Relaxed structures from a DFT study of As on N's site at the threading screw (c-type) dislocation in GaN (P63mc)

They can include metastable forms and reference structures, such as a clean host or a free molecule. Learned potentials proposed many of the starting structures, and made any amorphous part.

The defect in the dipole's cell (AsGa336N335), relaxed in r2SCAN:
672
Lattice="17.5781 -19.2567 2.5678 20.6375 19.2567 -2.5087 0 0 10.3674" pbc="T T T"
N 15.377 13.308 -1.389
N 16.961 10.541 -1.33
N 23.319 10.535 -1.306
N 24.899 13.309 -1.308
N 20.138 10.549 -1.239
N 18.548 13.311 -1.196
N 21.729 13.308 -1.172
N 20.127 16.073 -0.972
N 23.302 16.079 -1.012
Ga 13.743 8.707 -0.899
Ga 26.529 8.69 -0.91
Ga 15.343 11.459 -0.79
Ga 24.938 5.92 -0.656
Ga 16.933 8.71 -0.668
Ga 23.341 8.697 -0.661
Ga 24.931 11.455 -0.745
Ga 15.328 5.959 -0.637
Ga 20.13 8.718 -0.584
Ga 18.536 11.459 -0.617
Ga 21.739 11.454 -0.601
Ga 16.937 14.209 -0.581
Ga 18.52 5.973 -0.48
Ga 21.713 5.983 -0.476
Ga 20.136 14.203 -0.475
Ga 23.329 14.208 -0.526
N 4.271 3.241 -0.274
Ga 16.913 3.221 -0.295
Ga 18.53 16.952 -0.275
Ga 21.717 16.955 -0.251
Ga 20.072 3.233 -0.223
Ga 23.195 3.249 -0.243
N 32.901 3.221 -0.15
Ga 12.185 0.462 0.027
Ga 15.358 0.47 0.013
Ga 18.524 0.473 0.048
Ga 21.667 0.478 0.095
N 7.506 3.232 0.05
N 9.263 0.386 0.23
Ga 24.763 0.47 0.205
Ga 2.659 2.284 0.201
As 29.208 3.066 0.184
Ga 16.986 -2.284 0.345
Ga 5.842 2.282 0.337
Ga 34.525 2.262 0.293
Ga 20.161 -2.287 0.355
Ga 31.365 2.173 0.366
N 31.252 6.018 0.361
Ga 13.811 -2.284 0.485
Ga 23.338 -2.301 0.467
N 9.055 5.955 0.508
N 28.22 -3.174 0.559
Ga 32.88 5.032 0.731
N 10.618 8.71 0.713
N 29.645 8.737 0.677
N 29.786 -5.947 0.835
Ga 24.94 -5.069 0.849
N 8.944 -3.154 0.76
Ga 26.469 -2.377 0.802
N 10.737 3.219 0.814
N 7.428 -5.939 0.897
Ga 12.237 -5.026 0.893
Ga 10.627 -2.25 0.93
Ga 9.053 2.382 0.872
Ga 7.4 5.031 0.869
N 27.988 6.015 0.873
N 12.214 5.952 0.987
N 26.457 8.741 1.045
Ga 10.647 -7.776 1.105
Ga 26.564 -7.789 1.114
N 31.366 -3.154 1.142
N 13.786 8.704 1.056
Ga 28.143 -5.012 1.24
Ga 29.69 5.168 1.21
Ga 8.986 7.781 1.162
N 15.389 11.44 1.163
N 24.892 11.491 1.209
Ga 9.058 -4.994 1.342
N 5.817 -3.177 1.296
N 15.356 5.928 1.32
N 24.881 5.93 1.301
N 16.955 8.69 1.286
N 23.309 8.705 1.293
N 18.552 11.46 1.336
N 26.34 3.113 1.446
Ga 10.579 5.027 1.4
N 20.129 8.705 1.37
N 21.727 11.468 1.353
N 16.98 14.219 1.372
N 23.312 14.244 1.429
Ga 7.475 -7.787 1.471
Ga 29.736 -7.785 1.471
N 34.522 -3.17 1.496
N 13.781 3.144 1.456
N 18.53 5.938 1.475
N 21.704 5.948 1.478
Ga 28.091 7.827 1.499
N 20.146 14.226 1.478
Ga 29.708 -2.25 1.594
N 7.163 -0.383 1.645
Ga 12.158 7.792 1.553
Ga 31.326 -5.029 1.691
N 16.938 3.173 1.662
N 20.097 3.185 1.732
N 23.234 3.187 1.711
Ga 13.752 10.541 1.663
Ga 26.515 10.564 1.696
N 18.566 16.984 1.678
N 21.728 16.993 1.702
Ga 5.877 -5.045 1.765
N 1.043 -0.42 1.819
N 4.176 -0.401 1.782
N 32.88 -0.372 1.814
Ga 26.502 5.017 1.816
Ga 24.927 7.791 1.847
Ga 15.374 13.253 1.844
Ga 7.398 -2.264 1.872
N 36.089 -0.418 1.87
N 28.15 0.215 1.89
Ga 13.738 5.032 1.887
Ga 15.337 7.789 1.858
Ga 16.948 10.528 1.901
Ga 23.335 10.546 1.922
Ga 24.93 13.309 1.921
N 12.235 0.292 1.983
N 15.39 0.399 1.968
N 18.553 0.423 2.003
Ga 27.875 2.124 2.029
Ga 18.534 7.795 2.016
Ga 21.728 7.805 2.02
Ga 20.139 10.544 1.991
Ga 18.549 13.282 2.032
Ga 32.903 -2.289 2.127
N 29.524 -0.319 2.115
N 21.723 0.425 2.051
Ga 12.214 2.22 2.064
Ga 16.929 5.048 2.125
Ga 23.306 5.065 2.136
Ga 21.741 13.29 2.057
N 15.456 -16.022 2.229
N 18.647 -16.021 2.208
Ga 4.257 -2.29 2.167
N 24.903 0.416 2.152
N 2.644 2.345 2.156
N 34.492 2.345 2.242
Ga 20.119 5.057 2.203
Ga 23.334 16.047 2.215
N 17 -2.334 2.299
N 20.184 -2.328 2.31
Ga 8.801 0.335 2.299
Ga 15.353 2.291 2.342
N 5.819 2.374 2.285
Ga 20.145 16.031 2.255
N 13.824 -2.36 2.436
N 23.384 -2.335 2.428
Ga 18.518 2.303 2.442
Ga 24.814 2.321 2.421
N 31.26 2.47 2.409
N 17.028 -13.283 2.453
N 20.232 -13.282 2.486
N 18.605 -5.071 2.502
Ga 21.676 2.308 2.476
N 13.815 -13.281 2.565
N 15.42 -10.545 2.64
N 18.622 -10.546 2.585
N 17.016 -7.81 2.619
N 20.214 -7.808 2.625
N 15.416 -5.075 2.582
N 21.799 -5.07 2.576
Ga 34.503 0.449 2.617
Ga 37.679 0.45 2.62
Ga 2.618 0.457 2.56
Ga 5.725 0.468 2.566
Ga 31.343 0.591 2.588
Ga 17.057 -16.976 2.749
N 23.437 -13.287 2.684
N 21.823 -10.547 2.682
Ga 16.976 -0.453 2.728
N 32.872 5.112 2.68
N 12.224 -10.512 2.849
N 13.823 -7.805 2.767
N 23.409 -7.808 2.781
N 12.228 -5.092 2.845
N 24.987 -5.07 2.808
N 26.598 -2.403 2.759
Ga 13.827 -0.46 2.763
Ga 20.137 -0.45 2.76
Ga 23.299 -0.452 2.842
N 8.967 2.262 2.825
N 7.429 5.06 2.823
N 25.02 -10.549 2.928
N 10.671 -2.426 2.889
Ga 26.5 -0.506 2.916
Ga 18.627 -14.22 3.021
Ga 18.593 -3.205 3.008
Ga 4.221 3.211 2.953
Ga 15.439 -14.22 3.053
Ga 21.807 -14.221 3.129
N 10.608 -7.771 3.062
N 26.598 -7.8 3.069
Ga 15.43 -3.209 3.075
Ga 21.771 -3.201 3.074
Ga 10.709 -0.54 3.105
Ga 32.917 3.224 3.069
N 29.64 5.135 3.142
N 9.032 7.772 3.12
Ga 17.028 -11.469 3.2
Ga 20.21 -11.467 3.225
Ga 18.614 -8.714 3.25
Ga 17.02 -5.962 3.206
Ga 20.195 -5.958 3.206
N 28.19 -5.07 3.199
Ga 13.841 -11.463 3.325
Ga 15.435 -8.717 3.315
Ga 21.793 -8.714 3.336
N 9.006 -4.997 3.302
Ga 24.945 -3.207 3.314
Ga 7.385 3.179 3.263
Ga 23.389 -11.469 3.404
N 7.426 -7.759 3.428
N 29.781 -7.794 3.428
Ga 13.852 -5.969 3.37
Ga 23.368 -5.96 3.36
Ga 12.294 -3.244 3.358
N 10.625 4.973 3.361
Ga 12.248 -8.688 3.53
N 29.906 -2.537 3.527
N 12.199 7.76 3.511
N 28.058 7.815 3.457
Ga 10.668 -11.424 3.6
Ga 24.971 -8.714 3.563
N 31.418 -5.098 3.641
Ga 31.325 5.996 3.577
N 13.782 10.539 3.62
Ga 26.546 -5.96 3.657
Ga 10.652 -5.937 3.703
N 5.843 -4.988 3.723
Ga 29.702 3.299 3.708
Ga 8.98 5.93 3.733
N 26.483 10.56 3.652
Ga 28.154 -3.253 3.81
N 7.431 -2.178 3.831
N 13.787 4.99 3.844
N 26.453 5.007 3.781
N 15.368 7.771 3.813
N 24.895 7.781 3.806
N 15.378 13.301 3.798
Ga 9.061 -8.695 3.861
Ga 28.146 -8.711 3.895
N 27.995 2.29 3.907
Ga 10.569 8.707 3.941
Ga 29.705 8.723 3.908
N 16.962 10.537 3.855
N 20.139 10.546 3.945
N 23.315 10.546 3.877
N 24.898 13.317 3.876
Ga 9.078 -3.173 3.965
N 12.235 2.175 4.01
Ga 10.562 3.14 4.007
N 18.544 7.782 3.97
N 21.718 7.791 3.973
N 18.555 13.303 3.986
N 21.73 13.309 4.012
Ga 29.743 -5.965 4.062
Ga 7.477 -5.939 4.124
N 32.994 -2.276 4.073
N 4.263 -2.24 4.122
Ga 29.774 -0.731 4.131
N 16.952 5.017 4.079
N 23.291 5.04 4.089
Ga 28.08 5.988 4.086
N 20.124 5.03 4.156
Ga 12.147 5.939 4.214
N 20.138 16.067 4.21
N 23.306 16.08 4.172
N 15.365 2.249 4.295
Ga 13.742 8.707 4.285
Ga 26.516 8.726 4.28
Ga 31.405 -3.322 4.404
N 18.532 2.267 4.394
N 21.696 2.275 4.425
N 24.854 2.301 4.361
Ga 15.343 11.455 4.395
Ga 24.926 11.467 4.44
Ga 5.902 -3.186 4.522
N 31.379 0.45 4.543
N 2.669 0.498 4.511
N 5.862 0.533 4.497
Ga 15.33 5.957 4.547
Ga 24.925 5.967 4.531
Ga 16.934 8.707 4.517
Ga 23.332 8.712 4.524
N 34.552 0.48 4.565
N 37.711 0.487 4.572
Ga 20.131 8.715 4.601
Ga 18.538 11.453 4.567
Ga 21.736 11.457 4.584
Ga 16.946 14.196 4.601
N 17.042 -16.922 4.703
Ga 34.541 -3.236 4.718
N 13.765 -0.51 4.718
N 16.957 -0.49 4.681
N 20.133 -0.484 4.711
Ga 13.727 3.205 4.679
Ga 26.514 3.242 4.673
Ga 18.525 5.969 4.704
Ga 21.718 5.98 4.709
Ga 20.139 14.2 4.709
Ga 23.328 14.211 4.659
N 23.294 -0.479 4.784
Ga 7.515 -0.409 4.885
N 26.46 -0.408 4.885
Ga 28.107 0.595 4.919
N 4.277 3.243 4.91
Ga 16.927 3.22 4.89
Ga 23.288 3.252 4.924
Ga 18.544 16.942 4.91
Ga 21.723 16.954 4.932
N 15.43 -14.172 5.007
N 18.625 -14.174 4.974
N 15.385 -3.229 5.029
N 18.586 -3.227 4.962
N 21.79 -3.221 5.03
Ga 1.085 -0.47 5.047
Ga 4.276 -0.458 5.017
Ga 32.947 -0.501 4.999
Ga 20.109 3.231 4.96
N 32.975 3.242 5.013
N 21.816 -14.167 5.082
Ga 36.128 -0.484 5.093
N 10.465 -0.41 5.082
N 17.021 -11.436 5.152
N 20.22 -11.436 5.178
N 18.615 -8.7 5.202
N 17.003 -5.964 5.159
N 20.207 -5.963 5.159
Ga 12.189 0.463 5.21
Ga 15.365 0.47 5.196
Ga 18.54 0.473 5.231
N 7.509 3.234 5.234
N 13.822 -11.425 5.278
N 15.413 -8.696 5.268
N 21.818 -8.7 5.289
N 13.798 -5.953 5.324
N 23.415 -5.954 5.315
N 12.162 -3.206 5.32
N 25.012 -3.184 5.267
Ga 21.704 0.485 5.276
Ga 24.861 0.522 5.289
Ga 18.631 -16.049 5.436
N 23.418 -11.446 5.358
N 9.266 0.387 5.413
Ga 2.666 2.284 5.384
Ga 15.458 -16.052 5.456
N 10.625 -11.411 5.549
N 12.21 -8.677 5.483
N 25.016 -8.711 5.519
Ga 16.993 -2.282 5.529
Ga 20.174 -2.28 5.538
Ga 5.846 2.283 5.52
Ga 34.556 2.269 5.458
N 31.333 6.078 5.515
N 26.611 -5.946 5.615
Ga 31.417 2.248 5.58
N 29.94 3.395 5.562
Ga 17.033 -13.298 5.682
Ga 20.21 -13.294 5.715
N 10.59 -5.933 5.661
Ga 18.603 -5.035 5.733
Ga 13.815 -2.283 5.669
Ga 23.356 -2.259 5.663
N 9.056 5.96 5.691
Ga 13.857 -13.288 5.795
Ga 18.618 -10.542 5.816
N 9.02 -8.693 5.818
Ga 17.023 -7.789 5.85
Ga 15.424 -5.034 5.813
Ga 21.786 -5.029 5.806
N 28.209 -3.151 5.763
Ga 23.386 -13.3 5.911
Ga 15.439 -10.54 5.871
Ga 21.8 -10.541 5.913
N 28.192 -8.717 5.852
Ga 20.204 -7.788 5.856
N 8.947 -3.151 5.943
Ga 26.553 -2.15 5.94
Ga 32.915 5.036 5.894
N 10.618 8.719 5.897
N 29.657 8.73 5.868
Ga 13.842 -7.78 5.998
Ga 23.389 -7.781 6.011
N 29.778 -5.937 6.022
Ga 24.973 -5.001 6.029
N 10.739 3.221 5.998
N 28.046 5.956 6.04
Ga 12.258 -10.521 6.075
N 7.429 -5.931 6.08
Ga 12.24 -5.023 6.077
Ga 10.629 -2.247 6.113
Ga 9.055 2.384 6.055
Ga 7.402 5.034 6.053
Ga 24.98 -10.549 6.157
N 12.215 5.956 6.17
N 13.784 8.713 6.24
N 26.484 8.716 6.236
Ga 10.651 -7.769 6.29
Ga 26.562 -7.774 6.298
N 31.394 -3.172 6.338
Ga 29.791 5.152 6.251
Ga 8.987 7.786 6.345
N 15.383 11.453 6.348
Ga 28.136 -4.989 6.432
N 24.9 11.482 6.395
Ga 9.061 -4.99 6.526
N 5.819 -3.175 6.48
N 15.357 5.931 6.504
N 24.915 5.913 6.493
N 16.955 8.695 6.47
N 23.32 8.697 6.48
N 18.553 11.46 6.521
N 21.731 11.465 6.538
N 13.783 3.146 6.639
N 26.485 3.089 6.627
Ga 10.579 5.029 6.584
N 20.133 8.703 6.554
N 16.979 14.217 6.555
N 23.314 14.241 6.613
Ga 7.476 -7.777 6.654
Ga 29.732 -7.779 6.653
N 34.549 -3.192 6.674
Ga 29.746 -2.213 6.71
N 18.534 5.94 6.659
N 21.715 5.944 6.663
Ga 12.158 7.797 6.737
Ga 28.118 7.781 6.687
N 20.145 14.225 6.663
N 7.167 -0.382 6.829
N 28.718 0.635 6.751
N 16.942 3.175 6.845
Ga 13.747 10.552 6.847
Ga 5.878 -5.041 6.949
Ga 31.326 -5.039 6.882
N 20.11 3.187 6.913
N 23.275 3.183 6.875
Ga 26.525 10.549 6.88
N 18.562 16.982 6.864
N 21.726 16.992 6.887
N 1.057 -0.423 7.001
N 4.182 -0.401 6.966
N 32.977 -0.425 6.967
Ga 26.543 4.989 7.019
Ga 15.336 7.793 7.041
Ga 24.94 7.779 7.035
Ga 15.361 13.271 7.027
Ga 7.4 -2.262 7.055
N 36.125 -0.432 7.05
Ga 13.739 5.035 7.07
Ga 16.944 10.535 7.085
Ga 23.34 10.54 7.107
Ga 24.933 13.304 7.104
N 29.645 -0.194 7.214
N 12.236 0.294 7.165
N 15.389 0.401 7.151
N 18.547 0.425 7.184
N 21.698 0.431 7.229
N 24.825 0.402 7.242
Ga 12.215 2.222 7.246
Ga 18.534 7.797 7.2
Ga 21.733 7.802 7.203
Ga 20.14 10.543 7.176
Ga 18.547 13.281 7.217
Ga 21.741 13.289 7.241
Ga 32.942 -2.322 7.302
N 2.655 2.344 7.339
Ga 16.93 5.05 7.308
Ga 23.319 5.057 7.319
N 15.486 -16.017 7.407
N 18.66 -16.018 7.39
Ga 4.26 -2.289 7.351
N 34.566 2.327 7.421
Ga 20.123 5.058 7.386
Ga 20.142 16.031 7.44
Ga 23.333 16.046 7.4
N 17.001 -2.332 7.482
N 20.184 -2.327 7.493
Ga 8.804 0.336 7.482
Ga 27.956 2.199 7.497
Ga 15.355 2.293 7.524
N 31.527 2.338 7.54
N 5.824 2.374 7.469
N 17.04 -13.279 7.635
N 13.825 -2.359 7.62
N 23.374 -2.325 7.619
Ga 18.523 2.305 7.621
Ga 24.842 2.29 7.593
N 13.845 -13.268 7.749
N 20.238 -13.279 7.669
N 18.608 -5.07 7.685
Ga 2.626 0.456 7.744
Ga 5.728 0.468 7.749
Ga 21.691 2.313 7.653
N 15.43 -10.539 7.823
N 18.627 -10.543 7.768
N 17.02 -7.806 7.802
N 20.217 -7.805 7.808
N 15.419 -5.072 7.765
N 21.802 -5.066 7.758
Ga 34.56 0.434 7.796
Ga 37.699 0.446 7.803
Ga 31.532 0.496 7.799
Ga 17.073 -16.977 7.929
N 23.44 -13.282 7.868
N 21.828 -10.54 7.866
N 13.829 -7.797 7.949
N 26.619 -2.176 7.903
Ga 13.826 -0.459 7.946
Ga 16.972 -0.451 7.912
Ga 20.122 -0.448 7.943
N 32.904 5.095 7.86
N 12.241 -10.493 8.028
N 23.418 -7.791 7.964
N 12.228 -5.091 8.028
N 25.01 -5.025 7.979
Ga 23.255 -0.441 8.015
N 8.969 2.263 8.009
N 7.431 5.059 8.006
N 25.023 -10.539 8.112
N 10.672 -2.426 8.072
Ga 4.226 3.211 8.137
Ga 15.456 -14.219 8.234
Ga 18.635 -14.219 8.203
N 10.609 -7.77 8.248
Ga 18.593 -3.205 8.191
Ga 29.965 3.246 8.164
N 29.748 5.139 8.225
Ga 21.811 -14.219 8.312
N 26.602 -7.775 8.254
Ga 15.431 -3.207 8.258
Ga 21.769 -3.202 8.261
Ga 10.709 -0.54 8.29
Ga 26.262 -0.308 8.338
Ga 33.047 3.224 8.266
N 9.034 7.77 8.303
Ga 17.034 -11.466 8.382
Ga 20.215 -11.464 8.407
Ga 18.618 -8.712 8.433
Ga 17.022 -5.96 8.389
Ga 20.198 -5.957 8.389
N 28.183 -5.001 8.389
Ga 7.387 3.178 8.447
Ga 13.851 -11.455 8.504
Ga 15.439 -8.713 8.498
Ga 21.8 -8.705 8.517
Ga 23.386 -5.936 8.535
N 9.005 -4.997 8.486
Ga 12.294 -3.243 8.542
Ga 24.984 -3.146 8.46
N 10.626 4.973 8.545
Ga 23.393 -11.464 8.587
N 7.429 -7.762 8.612
N 29.776 -7.773 8.61
Ga 13.855 -5.964 8.553
N 28.071 7.738 8.644
Ga 12.256 -8.678 8.713
Ga 24.977 -8.702 8.745
N 29.903 -2.399 8.663
N 12.201 7.759 8.695
Ga 10.695 -11.406 8.789
Ga 26.552 -5.929 8.843
N 31.4 -5.062 8.831
Ga 31.354 5.996 8.764
N 13.786 10.537 8.803
N 26.49 10.534 8.835
Ga 10.652 -5.937 8.887
N 5.844 -4.99 8.908
Ga 8.981 5.928 8.916
Ga 9.062 -8.7 9.046
Ga 28.163 -3.15 8.959
N 7.429 -2.178 9.015
N 27.149 1.436 8.999
N 26.471 4.885 8.988
N 13.785 4.991 9.027
N 24.905 7.745 8.991
N 15.369 7.772 8.996
Ga 28.146 -8.7 9.077
Ga 9.077 -3.173 9.149
Ga 10.571 8.704 9.125
Ga 29.7 8.7 9.087
Ga 29.731 -5.94 9.245
N 12.231 2.175 9.192
Ga 10.559 3.139 9.19
N 18.543 7.786 9.152
N 21.718 7.792 9.155
Ga 7.477 -5.941 9.308
N 33 -2.285 9.254
N 4.262 -2.241 9.306
N 16.948 5.019 9.262
N 20.115 5.032 9.339
N 23.277 5.029 9.272
Ga 28.126 5.879 9.275
Ga 29.763 -0.616 9.358
Ga 12.146 5.938 9.398
N 15.355 2.249 9.477
Ga 31.372 -3.269 9.568
N 24.652 2.222 9.55
N 18.506 2.264 9.574
N 21.628 2.265 9.603
Ga 5.901 -3.187 9.706
N 31.4 0.388 9.723
N 2.665 0.497 9.696
N 5.86 0.532 9.681
N 34.536 0.475 9.752
N 37.704 0.487 9.757
N 17.071 -16.927 9.885
Ga 34.538 -3.242 9.907
N 13.76 -0.511 9.901
N 16.946 -0.492 9.865
N 20.105 -0.493 9.895
Ga 26.365 3.043 9.856
Ga 13.721 3.205 9.862
N 23.231 -0.514 9.973
N 18.575 -3.232 10.145
Ga 7.512 -0.41 10.07
N 15.446 -14.175 10.192
N 18.632 -14.175 10.158
N 15.38 -3.23 10.213
N 21.764 -3.243 10.215
Ga 1.081 -0.47 10.233
Ga 4.272 -0.458 10.201
Ga 32.963 -0.538 10.22
N 21.819 -14.168 10.266
N 17.024 -11.437 10.335
N 16.999 -5.966 10.342
N 20.196 -5.972 10.342
N 26.221 -0.7 10.257
Ga 36.123 -0.483 10.282
N 10.462 -0.411 10.267
Ga 27.884 0.231 10.329
N 20.219 -11.44 10.36
N 18.612 -8.704 10.385
N 24.947 -3.301 10.416
N 13.828 -11.424 10.46
N 23.418 -11.449 10.541
N 15.412 -8.696 10.452
N 21.81 -8.713 10.47
N 13.796 -5.953 10.508
N 23.391 -5.992 10.49
N 12.159 -3.209 10.504
Ga 15.501 -16.053 10.641
Ga 18.646 -16.05 10.621
N 10.646 -11.411 10.744
N 12.212 -8.675 10.668
N 25.015 -8.718 10.702
N 26.608 -5.961 10.802
N 10.587 -5.938 10.846
Ga 17.042 -13.296 10.866
Ga 20.213 -13.296 10.899
Ga 18.598 -5.039 10.916
Ga 13.874 -13.284 10.975
Ga 18.619 -10.544 11
N 9.017 -8.71 11.002
N 28.197 -8.722 11.035
Ga 17.021 -7.79 11.034
Ga 20.201 -7.794 11.039
Ga 15.421 -5.034 10.997
Ga 21.776 -5.046 10.989
Ga 23.387 -13.302 11.094
Ga 15.442 -10.539 11.054
Ga 21.797 -10.549 11.096
Ga 13.842 -7.779 11.183
Ga 23.378 -7.805 11.194
Ga 24.981 -10.555 11.34
Ga 12.268 -10.515 11.262
